Relaxed structures from a DFT study of interstitial H in amorphous In-Ga-Zn oxide (In:Ga:Zn = 3:2:1)

They can include metastable forms and reference structures, such as a clean host or a free molecule. Learned potentials proposed many of the starting structures, and made any amorphous part.

A periodic cell (Ga24HIn36O102Zn12, charge -1), relaxed in r2SCAN:
175
Lattice="13.0751 0 0 0 13.0751 0 0 0 13.0751" pbc="T T T"
O 11.695 0.391 0.387
In 7.788 7.383 0.374
In 8.221 1.865 0.531
In 12.2 2.379 0.685
Zn 2.28 2.816 0.718
Zn 12.569 7.385 0.74
O 1.123 1.15 0.784
In 9.283 4.676 0.948
O 4.16 6.06 0.859
O 6.007 8.572 0.898
O 1.012 11.554 0.903
In 7.098 12.103 1.02
O 10.72 11.112 1.069
O 0.496 3.808 1.212
O 7.333 5.495 1.191
In 5.572 4.33 1.295
O 3.194 9.07 1.324
O 3.519 12.857 1.516
O 3.97 2.968 1.641
Ga 4.516 7.7 1.63
In 12.576 10.239 1.577
Ga 9.607 9.612 1.681
O 9.021 0.358 1.756
O 11.173 8.382 1.807
O 6.524 0.79 1.992
Ga 1.706 12.94 2.124
Zn 4.647 1.243 2.155
O 8.006 10.748 2.214
O 0.6 6.848 2.261
O 8.606 3.107 2.429
O 10.915 5.059 2.381
O 8.546 8.067 2.393
In 10.92 12.912 2.372
Ga 3.384 10.372 2.695
In 0.08 4.928 2.83
O 11.712 2.05 2.858
O 5.188 10.689 2.947
In 6.772 9.142 2.994
O 12.856 12.619 3.108
In 10.222 6.949 3.198
O 5.393 7.555 3.287
Zn 10.3 3.457 3.403
O 5.529 4.387 3.405
In 8.083 1.171 3.5
O 1.669 1.335 3.455
O 2.314 11.657 3.472
O 0.044 9.73 3.576
O 10.171 10.173 3.576
O 2.027 4.631 3.75
In 1.244 7.933 3.805
O 2.984 9.047 3.994
Ga 12.959 1.332 4.069
Ga 3.835 4.489 4.127
Zn 7.319 4.687 4.12
Zn 8.693 11.362 4.058
O 4.642 0.716 4.251
O 8.984 5.699 4.338
O 9.86 12.982 4.264
Ga 11.477 9.467 4.579
In 5.513 11.819 4.633
Ga 2.941 1.331 4.734
O 11.455 7.665 4.816
O 7.324 10.136 4.814
In 0.649 11.528 4.784
O 7.454 2.651 4.883
O 12.405 4.99 4.928
O 7.257 12.859 4.959
Ga 5.42 7.024 5.144
O 10.34 2.756 5.206
O 3.907 5.984 5.245
O 3.665 2.972 5.3
O 0.282 2.586 5.549
Zn 1.393 4.224 5.48
O 12.653 0.18 5.63
In 5.595 2.043 5.709
H 6.201 8.265 5.74
Ga 3.035 9.546 5.747
O 6.665 5.737 5.789
O 1.311 7.463 5.766
O 11.937 10.644 5.939
Ga 11.782 3.553 5.979
O 2.287 0.349 6.137
O 4.297 10.952 6.08
Ga 8.761 2.667 6.233
In 10.724 12.59 6.165
In 8.68 6.317 6.342
O 1.582 10.464 6.343
In 12.552 6.595 6.403
Ga 8.071 9.763 6.471
O 3.922 8.316 6.736
O 9.068 8.323 6.799
O 9.204 11.257 6.864
Zn 0.697 1.142 6.971
O 8.727 4.275 6.978
O 5.543 0.29 7.131
O 8.997 1.069 7.096
In 2.888 6.47 7.093
O 1.162 5.129 7.157
In 7.51 12.577 7.187
O 6.225 2.94 7.442
O 10.623 6.273 7.488
In 3.489 12.414 7.488
Zn 6.308 4.904 7.621
O 6.824 10.548 7.6
In 0.039 10.029 7.702
O 11.676 3.729 7.773
In 5.065 9.596 7.907
O 4.462 5.397 8.118
O 12.8 7.933 8.057
O 11.072 12.92 8.251
O 7.728 5.976 8.632
In 10.564 8.071 8.557
In 9.809 4.579 8.694
O 0.533 1.73 8.755
In 0.459 3.89 8.766
O 3.596 10.786 8.831
O 0.872 11.714 8.791
O 3.528 0.796 8.938
In 5.447 1.644 8.889
O 11.371 10.013 8.878
Zn 9.909 11.276 8.909
Ga 9.711 1.007 9.025
O 2.585 7.319 9.034
O 5.604 8.049 9.183
O 8.393 12.668 9.256
O 9.373 2.697 9.536
O 2.423 3.626 9.489
Ga 4.011 4.52 9.652
Ga 7.292 7.382 9.689
O 8.828 8.468 9.68
In 12.613 0.087 9.774
Ga 2.099 10.889 9.93
In 0.729 7.288 9.994
Ga 4.08 7.47 10.085
O 5.193 3.251 10.171
O 0.216 5.31 10.245
In 2.364 1.768 10.341
O 0.99 9.402 10.351
O 6.039 0.609 10.621
O 10.351 4.92 10.607
O 11.541 7.74 10.62
O 10.745 0.775 10.681
Ga 7.32 12.433 10.798
O 7.106 10.597 10.853
O 9.97 10.738 10.95
O 4.211 5.843 10.971
Zn 10.616 2.931 11.111
In 12.014 9.77 11.062
O 1.095 0.404 11.154
Ga 8.598 9.5 11.223
O 3.97 8.72 11.442
O 7.045 7.864 11.487
O 12.364 11.739 11.542
Ga 10.895 6.288 11.622
O 12.522 3.009 11.742
O 2.643 11.137 11.67
Zn 5.422 2.211 11.785
O 3.623 1.51 12.039
Ga 0.358 4.597 12.023
O 1.777 7.131 12.039
In 5.715 9.554 12.078
In 10.362 12.391 12.225
O 2.173 4.256 12.351
Ga 3.044 5.863 12.439
O 8.235 12.945 12.382
In 2.113 9.188 12.47
In 3.776 12.609 12.562
Ga 0.372 12.827 12.733
O 12.273 5.841 12.763
O 9.582 6.407 12.914
O 5.534 11.514 12.872
O -0.001 9.113 12.952
O 8.787 9.26 13.035
O 9.984 2.93 13.051
O 6.587 2.971 13.053

A periodic cell (Ga24HIn36O102Zn12, charge -1), relaxed in HSE06:
175
Lattice="13.0751 0 0 0 13.0751 0 0 0 13.0751" pbc="T T T"
O 6.58 2.943 0.009
O 11.687 0.399 0.377
In 7.792 7.372 0.362
In 8.226 1.871 0.555
In 12.199 2.377 0.697
O 1.121 1.156 0.786
Zn 2.222 2.884 0.842
Zn 12.571 7.388 0.757
O 4.163 6.061 0.858
O 6.013 8.562 0.889
O 0.998 11.568 0.89
In 9.278 4.681 0.962
In 7.12 12.106 1.001
O 10.723 11.114 1.077
O 7.331 5.485 1.166
O 0.457 3.769 1.339
In 5.57 4.33 1.296
O 3.195 9.06 1.325
O 3.515 12.856 1.517
O 3.979 2.967 1.631
Ga 4.524 7.698 1.619
In 12.573 10.249 1.558
Ga 9.607 9.601 1.677
O 9.016 0.364 1.766
O 11.164 8.376 1.813
O 6.528 0.761 1.999
Zn 4.655 1.24 2.136
Ga 1.704 12.932 2.112
O 7.995 10.742 2.195
O 0.594 6.86 2.293
O 8.601 3.096 2.438
O 10.887 5.069 2.405
O 8.537 8.059 2.377
In 10.914 12.916 2.364
Ga 3.377 10.345 2.706
O 11.689 2.006 2.86
In 0.069 4.963 2.879
In 6.774 9.14 2.975
O 5.173 10.666 2.96
O 12.843 12.608 3.095
In 10.196 6.956 3.212
O 5.396 7.562 3.276
Zn 10.305 3.425 3.392
O 5.519 4.424 3.398
O 2.294 11.632 3.449
In 8.075 1.153 3.505
O 1.673 1.306 3.462
O 0.023 9.728 3.552
O 10.146 10.149 3.569
O 2.035 4.631 3.761
In 1.226 7.953 3.828
O 2.968 9.043 4.016
Ga 12.96 1.314 4.057
Ga 3.836 4.509 4.146
Zn 7.314 4.698 4.132
Zn 8.681 11.346 4.051
O 4.655 0.716 4.26
O 9.865 12.967 4.261
O 8.956 5.747 4.368
Ga 11.463 9.458 4.556
In 5.512 11.821 4.608
Ga 2.953 1.328 4.731
In 0.629 11.51 4.75
O 11.447 7.664 4.812
O 7.321 10.095 4.802
O 7.452 2.629 4.887
O 12.408 4.989 4.949
O 7.267 12.817 4.935
Ga 5.422 7.018 5.12
O 10.335 2.767 5.214
O 3.686 2.969 5.282
O 3.904 6.001 5.265
O 0.274 2.574 5.529
Zn 1.389 4.222 5.486
O 12.667 0.158 5.611
In 5.594 2.054 5.712
O 6.654 5.745 5.79
O 1.282 7.414 5.757
H 6.115 8.284 5.761
Ga 3.039 9.594 5.752
O 11.918 10.633 5.918
Ga 11.788 3.54 5.975
O 4.295 10.991 6.066
In 10.737 12.561 6.142
O 2.33 0.37 6.157
Ga 8.756 2.675 6.237
O 1.536 10.448 6.302
In 8.655 6.317 6.38
In 12.533 6.596 6.41
Ga 8.058 9.755 6.462
O 9.039 8.316 6.826
O 3.855 8.371 6.791
O 9.195 11.252 6.837
Zn 0.71 1.125 6.949
O 8.758 4.279 6.992
O 5.591 0.318 7.128
O 8.972 1.081 7.103
In 2.878 6.496 7.102
O 1.193 5.115 7.167
In 7.527 12.568 7.17
O 6.215 2.973 7.423
O 10.626 6.287 7.501
In 3.565 12.46 7.483
Zn 6.267 4.937 7.63
O 6.803 10.55 7.576
In 0.019 10.029 7.679
O 11.721 3.746 7.764
In 5.054 9.602 7.926
O 4.42 5.396 8.136
O 12.799 7.942 8.051
O 11.082 12.924 8.215
O 7.694 6.012 8.601
In 10.557 8.071 8.57
O 0.548 1.722 8.733
In 9.879 4.561 8.675
In 0.505 3.875 8.753
O 3.596 10.829 8.817
O 0.841 11.685 8.799
O 3.581 0.847 8.905
In 5.496 1.687 8.882
O 11.366 10.002 8.867
Zn 9.928 11.28 8.898
Ga 9.725 0.999 9.005
O 2.578 7.314 9.052
O 5.586 8.065 9.202
O 8.43 12.643 9.24
O 9.427 2.692 9.519
O 2.415 3.611 9.582
Ga 4 4.518 9.673
Ga 7.282 7.396 9.687
O 8.833 8.458 9.7
In 12.621 0.091 9.757
Ga 2.094 10.879 9.915
In 0.724 7.292 9.985
Ga 4.066 7.471 10.106
O 5.212 3.273 10.172
O 0.221 5.31 10.212
In 2.408 1.723 10.342
O 0.995 9.394 10.356
O 6.146 0.652 10.566
O 10.347 4.94 10.591
O 11.545 7.749 10.623
O 10.76 0.75 10.656
Ga 7.364 12.432 10.786
O 7.128 10.601 10.867
O 4.187 5.843 10.986
O 9.998 10.726 10.961
O 1.075 0.43 11.144
Zn 10.6 2.945 11.126
In 12.034 9.774 11.054
Ga 8.62 9.504 11.228
O 3.982 8.738 11.449
O 7.037 7.854 11.489
O 12.375 11.738 11.539
Ga 10.889 6.295 11.622
O 2.63 11.132 11.659
Zn 5.461 2.192 11.763
O 12.493 3.035 11.782
O 3.694 1.417 11.978
Ga 0.342 4.617 11.976
O 1.786 7.146 12.024
In 5.736 9.545 12.077
In 10.383 12.389 12.208
O 2.116 4.29 12.433
O 8.261 12.935 12.383
Ga 3.028 5.869 12.456
In 2.116 9.186 12.463
In 3.777 12.561 12.586
O 12.282 5.857 12.748
Ga 0.368 12.844 12.726
O 9.577 6.389 12.909
O 5.551 11.502 12.87
O 0.01 9.116 12.959
O 8.797 9.239 13.031
O 9.962 2.94 13.062

A periodic cell (Ga24HIn36O102Zn12, charge -1), relaxed in r2SCAN:
175
Lattice="13.0751 0 0 0 13.0751 0 0 0 13.0751" pbc="T T T"
O 9.956 2.912 0.02
O 6.491 3.002 0.025
O 8.788 9.271 0.009
O 11.709 0.353 0.403
In 7.812 7.393 0.419
In 8.162 1.904 0.596
In 12.19 2.335 0.645
Zn 2.356 2.746 0.629
Zn 12.638 7.483 0.73
O 1.102 1.166 0.807
O 4.196 6.078 0.81
O 1.127 11.562 0.824
O 6.022 8.577 0.95
O 0.467 3.82 0.998
In 9.419 4.706 0.965
O 10.726 11.085 1.069
In 7.1 12.107 1.067
In 5.593 4.447 1.288
O 7.424 5.481 1.287
O 3.246 9.122 1.305
O 3.505 13.037 1.529
Ga 4.487 7.729 1.609
Ga 9.641 9.615 1.722
In 12.646 10.345 1.706
O 9.047 0.414 1.792
O 11.216 8.349 1.891
O 6.569 0.853 2.004
O 3.981 3.112 1.964
O 0.995 6.97 1.963
Ga 1.688 12.911 2.112
Zn 4.702 1.25 2.268
O 7.993 10.758 2.278
O 8.563 8.078 2.428
In 10.916 12.871 2.411
O 8.621 3.186 2.501
O 10.998 5.034 2.469
In 0.224 5.109 2.52
O 11.709 1.994 2.85
Ga 3.382 10.299 2.788
In 6.764 9.118 3.015
O 5.184 10.656 3.006
O 12.796 12.239 2.975
In 10.256 6.963 3.244
O 5.34 7.548 3.286
O 1.551 1.195 3.524
Zn 10.378 3.418 3.477
O 1.835 4.113 3.529
O 5.57 4.684 3.48
O 2.322 11.65 3.456
In 8.126 1.073 3.584
O 10.165 10.2 3.606
Zn 7.567 4.46 3.7
O 0.046 9.584 3.688
Ga 3.654 4.104 3.753
In 1.232 7.755 3.856
O 2.925 8.99 4.004
Ga 12.931 1.58 4.164
Zn 8.641 11.278 4.155
O 4.641 0.559 4.26
O 8.937 5.697 4.291
O 9.852 12.955 4.294
O 0.126 6.002 4.45
Ga 11.462 9.491 4.63
Ga 2.932 1.165 4.706
Ga 5.303 6.294 4.655
O 7.365 2.587 4.837
In 0.651 11.528 4.779
In 5.478 11.683 4.775
O 7.255 9.935 4.918
O 3.59 5.7 4.977
O 7.282 12.687 4.959
O 3.701 2.818 5.139
O 11.141 7.749 5.056
O 10.197 2.673 5.267
Zn 1.235 4.486 5.298
O 12.634 0.273 5.52
H 11.425 5.035 5.549
O 0.05 2.84 5.577
In 5.541 1.974 5.73
Ga 2.868 9.289 5.825
O 6.577 6.097 5.932
O 1.507 7.821 5.976
O 11.955 10.717 5.96
O 2.207 0.387 6.177
Ga 11.48 3.623 6.215
O 4.21 10.86 6.161
In 10.73 12.63 6.173
Ga 8.568 2.689 6.292
In 8.714 6.349 6.265
In 12.525 6.674 6.408
O 1.633 10.587 6.422
O 4.147 8.189 6.59
Ga 8.073 9.756 6.569
Zn 0.627 1.277 6.913
O 9.209 11.259 6.878
O 8.655 4.34 6.961
In 2.938 6.455 7.022
O 8.938 8.276 7.006
O 5.546 0.266 7.103
O 1.018 5.212 7.103
O 8.899 1.105 7.157
In 7.498 12.56 7.236
O 6.275 2.925 7.416
In 3.189 12.235 7.515
Zn 6.309 4.946 7.609
O 10.557 6.264 7.615
In 0.039 10.054 7.719
O 6.806 10.557 7.653
In 5.045 9.556 7.857
O 11.486 3.571 8.021
O 4.41 5.295 8.011
O 12.756 7.964 8.072
O 11.051 12.986 8.243
In 10.537 8.075 8.633
O 0.533 1.755 8.723
In 5.407 1.574 8.84
In 0.355 3.931 8.776
In 9.585 4.633 8.815
O 0.924 11.747 8.809
O 3.503 0.675 8.941
O 7.644 5.849 8.856
O 11.363 10.04 8.901
O 3.559 10.657 8.868
Zn 9.933 11.329 8.942
Ga 9.658 1.068 9.049
O 2.61 7.343 8.985
O 5.614 8.059 9.212
O 8.393 12.666 9.304
O 2.348 3.649 9.432
O 9.193 2.713 9.636
Ga 3.944 4.529 9.594
In 12.617 0.149 9.765
Ga 7.26 7.348 9.795
O 8.822 8.403 9.821
In 0.753 7.298 9.979
Ga 2.1 10.869 9.979
O 5.039 3.173 10.11
Ga 4.068 7.521 10.09
In 2.395 1.79 10.29
O 0.216 5.332 10.295
O 0.976 9.411 10.38
O 6.01 0.62 10.641
O 10.728 0.81 10.678
O 10.308 4.936 10.691
O 11.564 7.769 10.662
Ga 7.308 12.454 10.842
O 4.199 5.848 10.907
O 7.108 10.615 10.932
O 9.974 10.758 10.983
Zn 10.573 2.952 11.112
In 12.017 9.799 11.107
O 1.101 0.474 11.154
Ga 8.607 9.528 11.279
O 3.962 8.715 11.496
O 12.374 11.789 11.496
Ga 10.929 6.312 11.65
O 6.971 7.835 11.58
Zn 5.41 2.238 11.747
O 12.478 3.015 11.704
O 2.686 11.162 11.685
O 1.787 7.168 12.005
O 3.576 1.597 12.124
Ga 0.361 4.571 12.087
In 5.698 9.571 12.129
In 10.359 12.417 12.236
O 2.239 4.256 12.335
Ga 3.046 5.894 12.391
O 8.217 12.981 12.43
In 2.101 9.224 12.522
In 3.765 12.654 12.601
Ga 0.396 12.826 12.707
O 12.293 5.88 12.813
O 5.515 11.543 12.932
O 9.624 6.45 12.97
O 13.064 9.227 13.006

A periodic cell (Ga24HIn36O102Zn12, charge -1), relaxed in HSE06:
175
Lattice="13.0751 0 0 0 13.0751 0 0 0 13.0751" pbc="T T T"
O 9.929 2.925 0.031
O 8.799 9.257 0.001
O 6.476 2.972 0.075
O 11.694 0.364 0.404
In 7.817 7.391 0.399
In 8.162 1.913 0.636
In 12.168 2.337 0.653
Zn 2.287 2.814 0.738
Zn 12.638 7.498 0.738
O 1.092 1.186 0.821
O 4.201 6.075 0.808
O 1.114 11.595 0.819
O 6.024 8.569 0.932
O 0.414 3.823 1.042
In 9.409 4.715 0.974
In 7.094 12.103 1.049
O 10.725 11.089 1.081
O 7.416 5.484 1.246
In 5.595 4.455 1.29
O 3.239 9.107 1.295
O 3.502 13.053 1.52
Ga 4.493 7.727 1.595
Ga 9.645 9.603 1.714
In 12.648 10.369 1.684
O 9.054 0.443 1.825
O 11.194 8.335 1.89
O 6.575 0.82 2.021
O 3.982 3.124 1.979
O 0.968 6.961 1.988
Ga 1.696 12.918 2.106
Zn 4.709 1.254 2.263
O 7.976 10.762 2.261
O 8.549 8.072 2.412
In 10.909 12.871 2.414
O 8.62 3.203 2.507
O 10.976 5.043 2.478
In 0.212 5.113 2.549
Ga 3.367 10.265 2.787
O 11.711 1.974 2.868
In 6.766 9.11 2.994
O 5.166 10.622 2.997
O 12.774 12.23 2.981
In 10.236 6.965 3.248
O 5.339 7.551 3.275
O 2.306 11.624 3.426
O 1.556 1.167 3.545
Zn 10.38 3.4 3.474
O 1.845 4.119 3.526
O 5.585 4.688 3.471
In 8.112 1.036 3.605
O 10.142 10.17 3.598
Zn 7.577 4.456 3.715
O 0.032 9.577 3.651
Ga 3.661 4.106 3.763
In 1.208 7.751 3.865
O 2.9 8.976 4.011
Zn 8.635 11.259 4.147
Ga 12.931 1.547 4.178
O 4.65 0.543 4.274
O 8.921 5.723 4.307
O 9.852 12.932 4.309
O 0.131 5.986 4.467
Ga 5.31 6.292 4.638
Ga 11.456 9.472 4.598
Ga 2.943 1.153 4.714
In 5.482 11.653 4.737
O 7.373 2.555 4.844
In 0.649 11.49 4.753
O 7.249 9.92 4.897
O 3.614 5.688 4.988
O 11.164 7.735 5.033
O 7.263 12.668 4.97
O 3.725 2.803 5.121
O 10.206 2.677 5.281
Zn 1.227 4.464 5.302
O 12.666 0.231 5.528
O 0.058 2.806 5.584
H 11.456 5.022 5.551
In 5.547 1.962 5.731
Ga 2.839 9.286 5.83
O 6.569 6.11 5.928
O 11.936 10.69 5.936
O 1.503 7.789 5.97
O 4.22 10.874 6.144
O 2.284 0.397 6.221
Ga 11.503 3.606 6.227
In 10.757 12.566 6.159
Ga 8.585 2.691 6.289
In 8.698 6.347 6.28
In 12.529 6.666 6.415
O 1.585 10.549 6.385
O 4.114 8.211 6.614
Ga 8.055 9.748 6.554
Zn 0.666 1.225 6.926
O 9.19 11.251 6.857
O 8.66 4.339 6.962
In 2.935 6.458 7.028
O 8.928 8.275 6.99
O 5.548 0.279 7.141
O 1.031 5.2 7.109
O 8.836 1.121 7.184
In 7.498 12.546 7.233
O 6.234 2.949 7.395
In 3.44 12.348 7.505
Zn 6.285 4.972 7.607
O 10.55 6.275 7.609
O 6.781 10.552 7.625
In 0.02 10.053 7.701
In 5.022 9.558 7.867
O 11.517 3.595 8.028
O 4.385 5.306 8.031
O 12.754 7.965 8.064
O 11.036 12.994 8.21
In 10.532 8.074 8.629
O 0.535 1.751 8.722
In 0.385 3.925 8.776
In 9.599 4.637 8.802
O 7.646 5.868 8.839
O 3.559 10.728 8.839
O 0.833 11.717 8.835
In 5.461 1.65 8.866
O 11.349 10.026 8.883
Zn 9.939 11.329 8.939
O 3.568 0.745 8.961
Ga 9.652 1.064 9.034
O 2.606 7.35 8.989
O 5.602 8.068 9.213
O 8.408 12.645 9.297
O 2.359 3.632 9.485
O 9.226 2.718 9.621
Ga 3.946 4.53 9.614
In 12.603 0.149 9.758
Ga 7.259 7.362 9.781
O 8.82 8.416 9.809
Ga 2.082 10.885 9.939
In 0.754 7.299 9.973
O 5.109 3.24 10.134
Ga 4.059 7.524 10.097
In 2.399 1.768 10.307
O 0.241 5.331 10.287
O 0.987 9.404 10.38
O 6.105 0.673 10.612
O 10.724 0.786 10.657
O 10.313 4.958 10.667
O 11.561 7.783 10.658
Ga 7.342 12.462 10.845
O 4.174 5.858 10.918
O 7.125 10.627 10.951
O 9.992 10.749 10.991
Zn 10.556 2.971 11.116
In 12.037 9.807 11.088
O 1.061 0.504 11.154
Ga 8.62 9.53 11.276
O 3.975 8.747 11.478
O 12.369 11.789 11.511
Ga 10.924 6.323 11.643
O 6.98 7.845 11.567
Zn 5.423 2.235 11.749
O 12.446 3.036 11.737
O 2.661 11.174 11.657
O 1.802 7.185 11.996
O 3.613 1.538 12.073
Ga 0.341 4.584 12.083
In 5.714 9.569 12.122
In 10.371 12.412 12.227
O 2.202 4.276 12.396
Ga 3.033 5.897 12.403
In 2.107 9.23 12.492
O 8.234 12.969 12.451
In 3.75 12.629 12.61
Ga 0.382 12.85 12.708
O 12.298 5.906 12.794
O 5.51 11.54 12.924
O 9.615 6.434 12.956
O 0.004 9.241 13.009

A periodic cell (Ga24HIn36O102Zn12, charge -1), relaxed in r2SCAN:
175
Lattice="13.0751 0 0 0 13.0751 0 0 0 13.0751" pbc="T T T"
O 10.067 2.928 0.037
O 6.468 2.992 0.106
O 8.317 10.04 0.156
O 11.732 0.361 0.39
In 7.879 7.228 0.414
Zn 0.113 7.254 0.431
In 12.23 2.345 0.645
Zn 2.464 2.669 0.574
In 9.904 4.988 0.559
In 8.219 2.052 0.68
H 10.717 8.159 0.744
O 1.109 1.231 0.802
O 4.052 6.03 0.909
O 6.015 8.469 0.925
O 1.037 11.59 0.895
In 7.314 12.029 0.923
O 0.222 4.038 0.998
O 10.696 11.154 1.203
In 5.46 4.399 1.324
O 3.165 9.059 1.313
O 7.192 5.52 1.434
In 12.565 10.273 1.512
O 3.491 13.011 1.492
Ga 4.479 7.687 1.612
O 9.077 0.426 1.737
O 11.024 8.438 1.651
Ga 9.391 9.837 1.784
O 6.584 0.735 1.971
O 3.915 3.052 2.023
Ga 1.694 12.97 2.131
O 0.576 6.849 2.244
Zn 4.746 1.172 2.266
O 8.508 8.133 2.292
In 10.945 12.984 2.413
O 10.95 5.088 2.508
O 7.888 10.89 2.535
O 8.55 3.058 2.599
Ga 3.328 10.313 2.721
In 0.001 4.924 2.828
O 11.784 2.09 2.873
In 6.704 9.104 3.003
O 5.116 10.6 2.964
O 12.875 12.648 3.112
Zn 7.67 4.74 3.227
In 10.184 7.006 3.187
O 5.289 7.534 3.318
Zn 10.32 3.397 3.369
O 2.32 11.669 3.45
O 1.688 1.298 3.498
O 5.537 4.624 3.536
O 13.027 9.765 3.511
In 8.056 1.031 3.552
O 1.816 4.366 3.678
O 10.011 10.001 3.701
Ga 3.643 4.113 3.827
In 1.108 7.953 3.824
O 2.875 9.024 3.991
Ga 12.992 1.367 4.129
O 4.71 0.577 4.291
O 8.838 5.868 4.278
Zn 8.67 11.288 4.31
O 9.893 12.957 4.297
Ga 11.451 9.484 4.614
Ga 2.985 1.125 4.737
Ga 5.359 6.235 4.651
O 11.566 7.665 4.707
In 5.553 11.662 4.662
In 0.656 11.53 4.767
O 7.413 2.443 4.955
O 12.387 4.99 5.012
O 7.12 9.878 4.952
O 7.315 12.655 5.027
O 3.7 5.63 5.132
O 3.648 2.811 5.205
O 10.325 2.806 5.232
Zn 1.361 4.276 5.514
O 0.257 2.593 5.627
O 12.684 0.172 5.651
O 1.35 7.388 5.74
Ga 3.053 9.477 5.749
In 5.56 2.066 5.766
O 11.926 10.677 5.926
O 6.526 6.239 6.034
Ga 11.757 3.567 6.065
O 4.278 10.919 6.119
O 2.294 0.265 6.189
Ga 8.728 2.71 6.222
In 10.741 12.622 6.205
In 8.623 6.342 6.303
O 1.56 10.387 6.282
In 12.566 6.586 6.417
Ga 8.043 9.75 6.55
O 4.037 8.262 6.661
O 9.114 8.343 6.757
O 9.188 11.263 6.837
Zn 0.734 1.15 6.994
O 8.649 4.324 6.983
In 2.973 6.441 7.024
O 5.567 0.328 7.186
O 8.975 1.133 7.16
O 1.173 5.147 7.223
In 7.521 12.589 7.238
O 6.114 3.045 7.484
O 10.612 6.304 7.479
In 3.563 12.415 7.532
Zn 6.303 5.018 7.653
In 0.044 10.109 7.68
O 6.814 10.557 7.668
O 11.629 3.773 7.864
In 5.067 9.55 7.924
O 12.817 8.019 7.954
O 4.461 5.443 8.179
O 11.064 12.961 8.268
In 10.556 8.161 8.464
O 7.758 6 8.714
O 0.552 1.757 8.77
In 0.431 3.919 8.84
In 9.715 4.691 8.755
O 11.374 10.1 8.844
O 3.619 10.771 8.841
O 0.892 11.753 8.798
In 5.458 1.683 8.926
O 3.551 0.792 9.002
Ga 9.7 1.067 9.035
O 2.645 7.383 9.009
Zn 9.876 11.301 9.008
O 5.66 8.066 9.26
O 8.403 12.693 9.287
O 2.424 3.647 9.504
O 9.384 2.776 9.589
Ga 4.004 4.537 9.681
Ga 7.378 7.452 9.74
O 8.879 8.551 9.682
In 12.616 0.135 9.78
In 0.751 7.327 9.843
Ga 2.131 10.936 9.927
Ga 4.115 7.495 10.115
O 5.182 3.272 10.232
O 0.261 5.367 10.329
In 2.376 1.804 10.359
O 11.756 7.823 10.399
O 1.08 9.425 10.376
O 6.009 0.593 10.661
O 10.744 0.799 10.678
O 10.117 5.175 10.729
O 7.167 10.56 10.819
Ga 7.309 12.394 10.829
O 4.144 5.863 11.009
In 12.059 9.818 11.015
O 10.034 10.714 11.032
Zn 10.589 2.927 11.123
O 1.1 0.464 11.171
Ga 8.727 9.417 11.447
Ga 10.793 6.678 11.466
O 4.04 8.712 11.516
O 12.392 11.772 11.537
O 12.477 3.026 11.644
O 7.155 7.857 11.582
O 2.69 11.226 11.661
Zn 5.475 2.202 11.802
Ga 0.24 4.607 12.113
In 5.842 9.568 12.147
O 3.607 1.608 12.151
O 1.707 7.137 12.221
In 10.343 12.433 12.233
O 8.268 13.054 12.334
O 2.142 4.213 12.396
O 9.774 7.943 12.39
In 2.185 9.272 12.436
Ga 2.985 5.828 12.461
In 3.88 12.651 12.574
O 11.986 5.942 12.727
Ga 0.4 12.84 12.723
O 0.041 9.145 12.934
O 5.587 11.54 12.896
